Relaxed point defects in ZrO2 (Pca21)

Each is one defect in a periodic cell, named by the atoms that it adds and removes. Nearby atoms may have rearranged, and its site needn't be the most stable one. Unless it was free, the lattice is the bulk crystal's, which may come from another functional.

Ta in place of one Zr atom (O64TaZr31, charge -1, atomic moments summing to 1.5 μB), loosely relaxed in r2SCAN:
96
Lattice="10.5737 0 0 5.2868 -10.1458 0 5.2868 0 -10.1966" pbc="T T T"
Ta 10.79 -9.002 -10.192
Zr 18.69 -6.278 -10.193
Zr 10.738 -3.882 -10.191
Zr 16.03 -3.899 -10.195
Zr 8.097 -1.181 -10.194
O 14.627 -9.958 -8.922
O 19.888 -9.911 -8.903
O 12.001 -5.26 -8.913
O 17.283 -5.265 -8.916
O 9.365 -4.884 -8.908
O 14.639 -4.885 -8.916
O 6.685 -0.235 -8.876
O 11.98 -0.199 -8.922
O 16.563 -7.957 -8.385
O 11.29 -7.949 -8.433
O 13.927 -7.27 -8.387
O 5.984 -2.894 -8.361
O 11.283 -2.884 -8.361
O 8.638 -2.197 -8.357
O 13.929 -2.186 -8.38
O 8.625 -7.239 -8.343
Zr 13.039 -8.96 -7.66
Zr 18.339 -8.969 -7.66
Zr 15.697 -6.257 -7.66
Zr 5.115 -1.167 -7.662
Zr 10.406 -1.181 -7.653
Zr 10.414 -6.268 -7.647
Zr 7.762 -3.896 -7.649
Zr 13.056 -3.883 -7.65
O 9.142 -9.96 -6.358
O 14.428 -9.958 -6.375
O 6.495 -5.263 -6.363
O 11.79 -5.254 -6.365
O 9.142 -4.881 -6.358
O 14.43 -4.884 -6.365
O 6.495 -0.187 -6.351
O 11.789 -0.192 -6.369
O 7.221 -7.951 -5.836
O 12.491 -7.94 -5.85
O 9.866 -7.266 -5.824
O 15.139 -7.268 -5.847
O 7.225 -2.886 -5.815
O 12.512 -2.879 -5.822
O 4.576 -2.193 -5.818
O 9.87 -2.185 -5.821
Zr 10.733 -8.963 -5.087
Zr 16.026 -8.954 -5.116
Zr 8.088 -6.259 -5.095
Zr 13.381 -6.256 -5.102
Zr 5.449 -3.888 -5.091
Zr 10.734 -3.886 -5.097
Zr 8.094 -1.182 -5.103
Zr 13.382 -1.182 -5.091
O 9.362 -9.967 -3.816
O 14.652 -9.954 -3.824
O 12.006 -5.257 -3.82
O 6.727 -5.245 -3.812
O 9.366 -4.885 -3.815
O 14.648 -4.891 -3.809
O 6.723 -0.183 -3.813
O 11.994 -0.178 -3.814
O 11.292 -7.952 -3.275
O 6.006 -7.919 -3.338
O 8.652 -7.27 -3.287
O 13.925 -7.275 -3.293
O 6 -2.872 -3.271
O 11.292 -2.876 -3.271
O 3.357 -2.195 -3.267
O 8.648 -2.188 -3.277
Zr 10.414 -6.259 -2.552
Zr 13.073 -8.967 -2.546
Zr 7.741 -8.949 -2.536
Zr 5.125 -6.277 -2.523
Zr 7.775 -3.878 -2.547
Zr 13.057 -3.894 -2.541
Zr 5.128 -1.175 -2.548
Zr 10.424 -1.167 -2.541
O 9.164 -9.954 -1.271
O 14.45 -9.96 -1.27
O 11.792 -5.269 -1.274
O 6.504 -5.244 -1.265
O 3.868 -4.887 -1.259
O 9.15 -4.886 -1.272
O 6.518 -0.19 -1.271
O 1.28 -0.261 -1.247
O 7.216 -7.939 -0.763
O 12.499 -7.963 -0.723
O 4.561 -7.281 -0.727
O 9.859 -7.269 -0.735
O 1.947 -2.907 -0.707
O 7.221 -2.874 -0.721
O 4.578 -2.189 -0.722
O 9.866 -2.204 -0.733
Zr 10.732 -8.966 -0.012
Zr 8.083 -6.256 -0.008
Zr 8.111 -1.172 -0.004

Ta in place of one Zr atom (O64TaZr31, atomic moments summing to 0.8 μB), loosely relaxed in r2SCAN:
96
Lattice="10.5737 0 0 5.2868 -10.1458 0 5.2868 0 -10.1966" pbc="T T T"
Zr 13.374 -6.261 -10.191
Zr 18.668 -6.276 -10.18
Zr 10.741 -3.897 -10.194
Zr 8.1 -1.198 -10.192
O 19.957 -9.921 -8.958
O 14.651 -9.964 -8.917
O 12.007 -5.251 -8.909
O 17.286 -5.255 -8.917
O 9.361 -4.882 -8.907
O 14.642 -4.885 -8.916
O 6.707 -0.154 -8.932
O 12.012 -0.183 -8.915
O 11.281 -7.935 -8.468
O 16.567 -7.948 -8.384
O 13.932 -7.259 -8.371
O 6.001 -2.869 -8.379
O 11.286 -2.875 -8.376
O 8.638 -2.186 -8.36
O 13.928 -2.168 -8.374
O 8.623 -7.24 -8.343
Zr 13.054 -8.951 -7.661
Zr 18.345 -8.954 -7.653
Zr 10.417 -6.268 -7.65
Zr 5.127 -1.17 -7.666
Zr 15.701 -6.255 -7.649
Zr 7.768 -3.891 -7.643
Zr 13.056 -3.876 -7.648
Zr 10.418 -1.179 -7.643
O 9.144 -9.96 -6.378
O 14.427 -9.951 -6.371
O 6.499 -5.256 -6.363
O 11.788 -5.25 -6.366
O 9.146 -4.881 -6.358
O 14.43 -4.881 -6.365
O 6.504 -0.187 -6.372
O 11.79 -0.184 -6.358
O 12.483 -7.935 -5.863
O 7.216 -7.952 -5.833
O 9.86 -7.267 -5.823
O 15.14 -7.263 -5.831
O 7.221 -2.881 -5.819
O 12.506 -2.875 -5.826
O 4.578 -2.185 -5.832
O 9.867 -2.185 -5.82
Zr 10.731 -8.966 -5.096
Zr 16.02 -8.953 -5.102
Zr 8.087 -6.258 -5.095
Zr 13.376 -6.251 -5.105
Zr 5.446 -3.879 -5.097
Zr 10.734 -3.886 -5.095
Zr 8.094 -1.18 -5.103
Zr 13.378 -1.183 -5.098
O 9.353 -9.961 -3.819
O 14.645 -9.96 -3.82
O 6.71 -5.256 -3.81
O 12.003 -5.258 -3.818
O 9.357 -4.892 -3.814
O 14.649 -4.892 -3.813
O 6.715 -0.184 -3.821
O 11.997 -0.184 -3.798
O 11.292 -7.953 -3.284
O 6.005 -7.931 -3.307
O 8.638 -7.274 -3.274
O 13.93 -7.27 -3.278
O 6.001 -2.88 -3.273
O 11.288 -2.882 -3.269
O 3.358 -2.201 -3.28
O 8.645 -2.191 -3.271
Zr 5.123 -1.185 -2.553
Zr 7.745 -8.956 -2.527
Zr 13.066 -8.963 -2.547
Zr 5.126 -6.263 -2.549
Zr 10.412 -6.263 -2.549
Zr 7.772 -3.885 -2.546
Zr 13.056 -3.896 -2.544
Zr 10.415 -1.178 -2.546
O 9.149 -9.975 -1.271
O 14.458 -9.943 -1.264
O 6.505 -5.283 -1.261
O 11.787 -5.269 -1.269
O 3.867 -4.925 -1.262
O 9.148 -4.892 -1.267
O 6.513 -0.196 -1.272
O 1.224 -0.234 -1.219
O 7.214 -7.996 -0.692
O 12.5 -7.959 -0.727
O 4.584 -7.333 -0.673
O 9.847 -7.282 -0.735
O 1.943 -2.901 -0.722
O 7.223 -2.888 -0.723
O 4.575 -2.21 -0.732
O 9.859 -2.201 -0.731
Ta 5.485 -8.975 -0.017
Zr 10.738 -8.969 -0.004
Zr 10.737 -3.894 -0.007
Zr 8.105 -1.181 -0.009

Ta in place of one Zr atom (O128TaZr63, charge +1), relaxed in r2SCAN:
192
Lattice="0 10.1458 10.1966 0 10.1458 -10.1966 -10.5737 10.1458 0" pbc="T T T"
O -1.144 10.384 -8.963
O -9.156 20.137 -8.951
O -3.86 15.032 -8.913
O -6.503 15.405 -8.912
O -7.225 18.106 -8.369
O -1.949 13.046 -8.349
Zr -0.151 8.959 -7.651
Zr -2.812 11.348 -7.633
Zr -5.456 14.034 -7.64
Zr -8.09 16.396 -7.645
O -1.427 10.328 -6.388
O -4.072 15.033 -6.364
O -6.716 15.405 -6.362
O -9.352 20.108 -6.384
O -8.659 22.498 -5.869
O -0.706 7.957 -5.832
O -3.36 12.339 -5.818
O -6.001 13.026 -5.814
O -0.714 13.016 -5.837
O -8.642 17.411 -5.824
O -3.352 17.408 -5.819
O -5.994 18.1 -5.823
Zr -2.483 8.964 -5.102
Zr -5.13 11.325 -5.094
Zr -7.77 14.034 -5.1
Zr -2.482 14.036 -5.098
Zr -10.413 16.408 -5.102
Zr -5.126 16.401 -5.095
Zr -7.764 19.103 -5.099
Zr -10.412 21.471 -5.103
O -1.211 5.26 -3.815
O -3.86 9.956 -3.815
O -6.506 10.333 -3.81
O -1.216 10.329 -3.826
O -9.152 15.027 -3.813
O -3.859 15.028 -3.815
O -6.504 15.398 -3.813
O -1.216 15.403 -3.817
O -9.145 20.104 -3.826
O -3.859 20.105 -3.816
O -6.5 20.473 -3.818
O -9.146 25.175 -3.82
O -1.931 7.946 -3.28
O -4.582 12.334 -3.268
O -7.232 13.029 -3.257
O -1.932 13.022 -3.278
O -9.86 17.405 -3.27
O -4.576 17.407 -3.27
O -7.216 18.095 -3.274
O -1.936 18.107 -3.259
O -9.859 22.483 -3.287
O -7.218 23.162 -3.282
Zr -0.147 3.896 -2.572
Zr -5.446 8.953 -2.552
Zr -0.162 8.959 -2.554
Zr -2.799 6.252 -2.54
Zr -8.085 11.33 -2.549
Zr -2.805 11.329 -2.549
Zr -5.445 14.034 -2.546
Zr -0.161 14.028 -2.55
Zr -8.086 16.405 -2.548
Zr -2.807 16.398 -2.549
Zr -5.445 19.106 -2.549
Zr -8.091 21.47 -2.549
O -1.421 5.191 -1.261
O -4.077 9.956 -1.266
O -6.737 10.313 -1.264
O -1.429 10.323 -1.27
O -9.355 14.999 -1.259
O -4.074 15.033 -1.262
O -6.713 15.401 -1.265
O -1.429 15.403 -1.267
O -9.358 20.097 -1.267
O -4.051 20.104 -1.268
O -6.708 20.475 -1.266
O -9.358 25.181 -1.269
O -0.669 2.77 -0.667
O -3.344 7.252 -0.718
O -0.716 7.932 -0.736
O -5.991 7.951 -0.719
O -8.682 12.286 -0.657
O -3.36 12.34 -0.724
O -6.025 13.007 -0.729
O -0.711 13.022 -0.725
O -8.636 17.395 -0.719
O -3.35 17.412 -0.72
O -5.994 18.099 -0.724
O -0.713 18.104 -0.729
O -8.642 22.481 -0.729
O -3.344 22.486 -0.722
O -5.995 23.169 -0.723
O -8.652 27.576 -0.745
Zr -2.506 3.885 0.024
Zr -5.125 6.252 -0.001
Zr -7.754 8.942 0.012
Zr -2.48 8.958 0.002
Ta -10.395 11.322 -0.008
Zr -5.121 11.325 0.001
Zr -7.763 14.037 0.008
Zr -2.48 14.032 0.002
Zr -10.408 16.396 0.003
Zr -5.125 16.405 0.003
Zr -7.766 19.103 0.001
Zr -2.476 19.107 -0.008
Zr -10.411 21.473 0
Zr -5.123 21.473 0.001
Zr -7.771 24.174 0.001
Zr -10.414 26.544 -0.007
O -1.21 5.253 1.284
O -3.855 9.958 1.283
O -6.497 10.33 1.284
O -1.212 10.327 1.282
O -9.145 15.024 1.287
O -3.855 15.036 1.285
O -6.504 15.394 1.278
O -1.215 15.415 1.284
O -9.14 20.104 1.286
O -3.831 20.119 1.284
O -6.493 20.473 1.283
O -9.147 25.183 1.279
O -9.905 12.311 1.724
O -4.578 7.261 1.828
O -1.931 7.953 1.828
O -4.58 12.338 1.823
O -7.233 13.028 1.832
O -1.933 13.03 1.829
O -9.864 17.407 1.823
O -4.572 17.414 1.825
O -7.215 18.097 1.826
O -1.932 18.134 1.824
O -9.864 22.483 1.828
O -4.582 22.487 1.825
O -7.225 23.173 1.83
O -9.855 27.565 1.813
Zr -0.161 3.888 2.549
Zr -8.077 11.324 2.542
Zr -2.801 11.33 2.548
Zr -0.161 14.034 2.547
Zr -2.802 16.411 2.548
Zr -2.803 6.262 2.555
Zr -5.438 8.96 2.552
Zr -0.158 8.96 2.553
Zr -5.442 14.036 2.555
Zr -8.091 16.405 2.55
Zr -5.443 19.107 2.555
Zr -8.092 21.475 2.553
O -1.424 5.253 3.828
O -4.07 9.962 3.832
O -6.716 10.333 3.828
O -1.427 10.334 3.836
O -9.36 15.032 3.829
O -4.068 15.036 3.832
O -6.715 15.403 3.831
O -1.428 15.405 3.833
O -9.359 20.104 3.843
O -4.073 20.109 3.833
O -6.716 20.475 3.834
O -9.358 25.18 3.831
O -0.712 7.955 4.38
O -3.351 12.338 4.376
O -5.998 13.025 4.373
O -0.705 13.029 4.384
O -8.64 17.408 4.374
O -3.352 17.414 4.371
O -5.996 18.1 4.379
O -8.641 22.479 4.385
Zr -2.484 8.962 5.098
Zr -5.123 11.331 5.101
Zr -7.769 14.032 5.094
Zr -2.482 14.034 5.098
Zr -10.413 16.399 5.094
Zr -5.123 16.403 5.102
Zr -7.768 19.102 5.1
Zr -10.413 21.475 5.103
O -1.217 10.329 6.39
O -3.852 15.031 6.385
O -6.501 15.401 6.378
O -9.14 20.096 6.408
O -4.568 12.339 6.927
O -1.92 13.029 6.943
O -9.863 17.406 6.92
O -4.57 17.403 6.931
O -7.215 18.093 6.923
O -9.857 22.48 6.936
Zr -0.167 8.947 7.64
Zr -2.804 11.333 7.645
Zr -5.451 14.033 7.647
Zr -8.089 16.394 7.64
O -4.076 15.029 8.933
O -6.718 15.402 8.932
O -1.381 10.381 8.961
O -9.423 20.162 8.967

Ta in place of one Zr atom (O64TaZr31, charge +1), relaxed in HSE06:
96
Lattice="10.5737 0 0 5.2868 -10.1458 0 5.2868 0 -10.1966" pbc="T T T"
Zr 16.031 -8.962 -10.185
Zr 13.384 -6.259 -10.179
Zr 18.645 -6.264 -10.162
Zr 10.747 -3.897 -10.184
Zr 16.02 -3.881 -10.193
Zr 8.115 -1.209 -10.175
Zr 13.388 -1.189 -10.195
O 20.021 -9.92 -8.963
O 6.722 -0.141 -8.951
O 14.674 -9.978 -8.91
O 12.014 -5.252 -8.905
O 17.299 -5.24 -8.916
O 9.375 -4.9 -8.91
O 14.651 -4.898 -8.915
O 12.046 -0.157 -8.906
O 11.247 -7.97 -8.485
O 16.575 -7.929 -8.392
O 8.631 -7.254 -8.36
O 13.923 -7.275 -8.38
O 6.016 -2.858 -8.396
O 11.3 -2.862 -8.393
O 8.653 -2.198 -8.383
O 13.943 -2.173 -8.39
Zr 13.066 -8.963 -7.646
Zr 18.335 -8.935 -7.621
Zr 10.409 -6.26 -7.639
Zr 15.691 -6.256 -7.631
Zr 7.769 -3.884 -7.633
Zr 13.053 -3.874 -7.639
Zr 5.134 -1.187 -7.644
Zr 10.426 -1.187 -7.626
O 9.135 -9.973 -6.386
O 14.418 -9.964 -6.363
O 6.49 -5.244 -6.364
O 11.776 -5.241 -6.366
O 9.139 -4.901 -6.366
O 14.416 -4.896 -6.362
O 6.498 -0.171 -6.382
O 11.774 -0.166 -6.348
O 12.475 -7.922 -5.883
O 7.2 -7.937 -5.828
O 9.847 -7.284 -5.846
O 15.135 -7.278 -5.83
O 7.211 -2.869 -5.836
O 12.494 -2.859 -5.846
O 4.571 -2.2 -5.846
O 9.854 -2.202 -5.833
Zr 10.739 -8.961 -5.096
Zr 16.018 -8.955 -5.076
Zr 8.095 -6.256 -5.092
Zr 13.375 -6.26 -5.095
Zr 5.448 -3.879 -5.091
Zr 10.74 -3.885 -5.09
Zr 8.094 -1.188 -5.092
Zr 13.384 -1.187 -5.093
O 9.367 -9.967 -3.82
O 14.652 -9.976 -3.806
O 6.717 -5.256 -3.81
O 12.016 -5.248 -3.813
O 9.368 -4.902 -3.814
O 14.659 -4.9 -3.814
O 6.723 -0.173 -3.823
O 12.018 -0.184 -3.787
O 6.015 -7.943 -3.274
O 11.306 -7.935 -3.301
O 8.645 -7.281 -3.279
O 13.951 -7.283 -3.28
O 6.014 -2.872 -3.286
O 11.302 -2.871 -3.289
O 3.373 -2.216 -3.299
O 8.654 -2.203 -3.279
Zr 5.134 -6.254 -2.564
Zr 7.774 -8.957 -2.542
Zr 13.052 -8.956 -2.544
Zr 10.411 -6.261 -2.54
Zr 7.769 -3.888 -2.539
Zr 13.059 -3.893 -2.54
Zr 5.122 -1.195 -2.547
Zr 10.406 -1.199 -2.549
O 9.119 -9.995 -1.266
O 6.495 -5.279 -1.258
O 11.771 -5.245 -1.26
O 3.851 -4.967 -1.261
O 9.135 -4.903 -1.262
O 6.504 -0.18 -1.266
O 14.465 -9.923 -1.234
O 1.138 -0.117 -1.228
O 1.92 -2.855 -0.754
O 7.17 -7.997 -0.673
O 12.496 -7.931 -0.743
O 4.612 -7.391 -0.68
O 9.826 -7.301 -0.747
O 7.217 -2.876 -0.733
O 4.565 -2.231 -0.748
O 9.85 -2.197 -0.746
Ta 5.468 -8.967 -0.003

Ta in place of one Zr atom (O64TaZr31, atomic moments summing to 0.8 μB), loosely relaxed in HSE06:
96
Lattice="10.5737 0 0 5.2868 -10.1458 0 5.2868 0 -10.1966" pbc="T T T"
Ta 10.772 -8.974 -10.193
Zr 16.026 -8.964 -10.192
Zr 13.376 -6.264 -10.179
Zr 18.674 -6.279 -10.174
Zr 10.743 -3.892 -10.184
Zr 16.027 -3.89 -10.191
Zr 8.102 -1.196 -10.193
O 19.952 -9.939 -8.953
O 14.655 -9.973 -8.917
O 12.022 -5.234 -8.907
O 17.301 -5.245 -8.911
O 9.375 -4.894 -8.903
O 14.657 -4.896 -8.911
O 12.016 -0.173 -8.915
O 6.712 -0.14 -8.936
O 11.299 -7.912 -8.456
O 16.578 -7.936 -8.394
O 8.637 -7.259 -8.356
O 13.943 -7.272 -8.381
O 6.011 -2.853 -8.39
O 11.294 -2.861 -8.386
O 8.646 -2.198 -8.379
O 13.938 -2.185 -8.388
Zr 5.12 -1.175 -7.654
Zr 18.337 -8.953 -7.644
Zr 13.052 -8.947 -7.647
Zr 10.414 -6.266 -7.64
Zr 15.701 -6.257 -7.637
Zr 7.766 -3.886 -7.635
Zr 13.054 -3.874 -7.637
Zr 10.411 -1.182 -7.638
O 9.132 -9.97 -6.379
O 14.416 -9.965 -6.369
O 6.487 -5.243 -6.358
O 11.776 -5.24 -6.362
O 9.131 -4.893 -6.353
O 14.417 -4.893 -6.359
O 6.49 -0.171 -6.376
O 11.777 -0.172 -6.359
O 12.481 -7.924 -5.866
O 7.205 -7.938 -5.846
O 9.852 -7.279 -5.836
O 15.133 -7.277 -5.84
O 7.21 -2.867 -5.831
O 12.494 -2.863 -5.837
O 4.567 -2.2 -5.844
O 9.855 -2.2 -5.835
Zr 10.735 -8.959 -5.091
Zr 16.023 -8.952 -5.093
Zr 8.09 -6.263 -5.085
Zr 13.38 -6.257 -5.092
Zr 5.449 -3.879 -5.086
Zr 10.735 -3.884 -5.084
Zr 8.096 -1.186 -5.094
Zr 13.383 -1.187 -5.092
O 9.368 -9.977 -3.823
O 14.657 -9.971 -3.818
O 6.727 -5.245 -3.806
O 12.016 -5.248 -3.815
O 9.372 -4.905 -3.808
O 14.662 -4.907 -3.807
O 6.728 -0.171 -3.822
O 12.008 -0.174 -3.802
O 6.018 -7.921 -3.313
O 11.299 -7.941 -3.296
O 8.65 -7.29 -3.284
O 13.942 -7.284 -3.288
O 6.011 -2.868 -3.285
O 11.299 -2.869 -3.28
O 3.368 -2.214 -3.293
O 8.655 -2.205 -3.286
Zr 7.748 -8.958 -2.526
Zr 13.063 -8.961 -2.541
Zr 5.122 -6.27 -2.533
Zr 10.408 -6.267 -2.536
Zr 7.771 -3.884 -2.535
Zr 13.055 -3.894 -2.536
Zr 5.123 -1.188 -2.545
Zr 10.414 -1.183 -2.538
O 9.143 -9.98 -1.273
O 14.445 -9.957 -1.267
O 6.492 -5.273 -1.254
O 11.775 -5.256 -1.265
O 3.853 -4.93 -1.259
O 9.132 -4.906 -1.259
O 6.502 -0.183 -1.269
O 1.228 -0.218 -1.233
O 7.207 -7.983 -0.712
O 12.491 -7.947 -0.74
O 4.563 -7.33 -0.689
O 9.839 -7.289 -0.74
O 1.934 -2.889 -0.732
O 7.211 -2.875 -0.735
O 4.565 -2.218 -0.745
O 9.851 -2.212 -0.743
Zr 8.104 -1.182 0

Ta in place of one Zr atom (O64TaZr31, charge -1, atomic moments summing to 1.5 μB), relaxed in HSE06:
96
Lattice="10.5737 0 0 5.2868 -10.1458 0 5.2868 0 -10.1966" pbc="T T T"
Ta 10.792 -8.997 -10.18
Zr 18.695 -6.284 -10.187
Zr 10.738 -3.879 -10.185
Zr 16.033 -3.894 -10.185
Zr 8.092 -1.179 -10.191
Zr 13.401 -1.171 -10.191
O 14.633 -9.97 -8.92
O 19.89 -9.933 -8.897
O 17.295 -5.256 -8.911
O 12.013 -5.247 -8.911
O 9.374 -4.896 -8.906
O 14.651 -4.898 -8.912
O 6.691 -0.231 -8.871
O 11.985 -0.19 -8.92
O 11.303 -7.937 -8.427
O 16.574 -7.947 -8.394
O 8.637 -7.256 -8.358
O 13.938 -7.283 -8.4
O 5.993 -2.884 -8.371
O 11.292 -2.872 -8.374
O 8.649 -2.211 -8.374
O 13.938 -2.202 -8.389
Zr 13.032 -8.958 -7.655
Zr 18.339 -8.969 -7.657
Zr 5.113 -1.167 -7.657
Zr 10.41 -6.273 -7.643
Zr 15.696 -6.262 -7.65
Zr 7.758 -3.892 -7.64
Zr 13.052 -3.882 -7.64
Zr 10.4 -1.185 -7.645
O 9.13 -9.972 -6.357
O 14.415 -9.971 -6.374
O 6.483 -5.251 -6.36
O 11.776 -5.244 -6.363
O 9.131 -4.896 -6.356
O 14.418 -4.897 -6.362
O 11.779 -0.18 -6.369
O 6.484 -0.173 -6.348
O 7.213 -7.939 -5.851
O 12.488 -7.93 -5.856
O 15.131 -7.28 -5.857
O 9.859 -7.278 -5.836
O 7.214 -2.871 -5.828
O 12.501 -2.868 -5.831
O 4.567 -2.205 -5.832
O 9.86 -2.199 -5.833
Zr 10.736 -8.958 -5.081
Zr 16.029 -8.952 -5.107
Zr 8.091 -6.265 -5.085
Zr 13.385 -6.261 -5.092
Zr 5.452 -3.884 -5.082
Zr 10.737 -3.883 -5.087
Zr 8.097 -1.186 -5.092
Zr 13.386 -1.186 -5.084
O 9.373 -9.979 -3.815
O 14.663 -9.964 -3.821
O 6.743 -5.229 -3.811
O 12.017 -5.245 -3.817
O 9.379 -4.898 -3.811
O 14.663 -4.905 -3.805
O 6.736 -0.17 -3.81
O 12.003 -0.165 -3.814
O 6.021 -7.903 -3.352
O 11.303 -7.94 -3.288
O 8.665 -7.286 -3.3
O 13.937 -7.286 -3.302
O 6.01 -2.858 -3.284
O 11.3 -2.863 -3.281
O 3.366 -2.207 -3.28
O 8.659 -2.201 -3.29
Zr 13.073 -8.963 -2.533
Zr 7.735 -8.946 -2.522
Zr 5.122 -6.284 -2.506
Zr 10.411 -6.263 -2.541
Zr 7.772 -3.874 -2.536
Zr 13.054 -3.889 -2.532
Zr 5.125 -1.178 -2.538
Zr 10.422 -1.168 -2.526
O 9.157 -9.958 -1.268
O 14.436 -9.983 -1.275
O 11.782 -5.258 -1.27
O 6.492 -5.23 -1.263
O 3.855 -4.89 -1.257
O 9.136 -4.9 -1.267
O 6.504 -0.177 -1.268
O 1.282 -0.256 -1.25
O 7.209 -7.913 -0.784
O 12.489 -7.952 -0.734
O 4.547 -7.275 -0.741
O 9.854 -7.276 -0.742
O 1.938 -2.898 -0.716
O 7.209 -2.859 -0.732
O 4.566 -2.197 -0.733
O 9.856 -2.219 -0.741
Zr 10.733 -8.962 -0.002
Zr 8.084 -6.261 0.001
